Relaxed point defects in GaGeTe (R-3m)

Each is one defect in a periodic cell, named by the atoms that it adds and removes. Nearby atoms may have rearranged, and its site needn't be the most stable one. Unless it was free, the lattice is the bulk crystal's, which may come from another functional.

Ga in place of one Te atom (Ga17Ge16Te15, charge +1), relaxed in r2SCAN+rVV10:
48
Lattice="2.0248 -10.5212 0 -10.1241 -3.5071 0 0 -4.6761 -11.6912" pbc="T T T"
Te -8.076 -16.319 -9.967
Te -4.033 -16.314 -9.995
Te -5.997 -12.809 -10.004
Te -1.975 -12.727 -9.999
Te -4.167 -9.278 -10.021
Te -8.184 -9.396 -9.948
Te -2.051 -5.789 -9.949
Ga 0.016 -9.407 -9.254
Ga -3.984 -13.954 -8.726
Ga -7.988 -13.939 -8.737
Ga 0.008 -13.912 -8.694
Ga -6.111 -10.509 -8.688
Ga -2.19 -10.36 -8.723
Ga -8.08 -6.952 -8.717
Ga -4.072 -6.976 -8.691
Ga -0.092 -6.835 -8.593
Ge -8.03 -14.089 -6.281
Ge -4.028 -14.06 -6.29
Ge -6.066 -10.557 -6.254
Ge -2.064 -10.552 -6.282
Ge -8.062 -7.063 -6.282
Ge -4.051 -7.042 -6.255
Ge -2.036 -3.528 -6.265
Ge -0.003 -7.133 -6.16
Ge -6.017 -15.253 -5.454
Ge 0.015 -11.691 -5.516
Ge -4.045 -4.712 -5.459
Ge 0.011 -4.702 -5.537
Ge -8.052 -11.768 -5.433
Ge -4.063 -11.75 -5.442
Ge -6.056 -8.232 -5.445
Ge -2.063 -8.243 -5.404
Ga -0.016 -11.729 -3.078
Ga -0.003 -4.78 -3.07
Ga -8.098 -11.768 -2.992
Ga -4.076 -11.752 -3.005
Ga -2.032 -8.252 -2.968
Ga -6.074 -8.244 -3.005
Ga -8.052 -4.747 -3.026
Ga -4.066 -4.731 -3.02
Te -0.001 -2.416 -1.862
Te -8.112 -9.409 -1.758
Te -2.014 -5.887 -1.76
Te -4.037 -2.384 -1.784
Te -6.074 -12.952 -1.733
Te -4.056 -9.42 -1.732
Te 0.01 -9.433 -1.743
Te -6.057 -5.918 -1.729
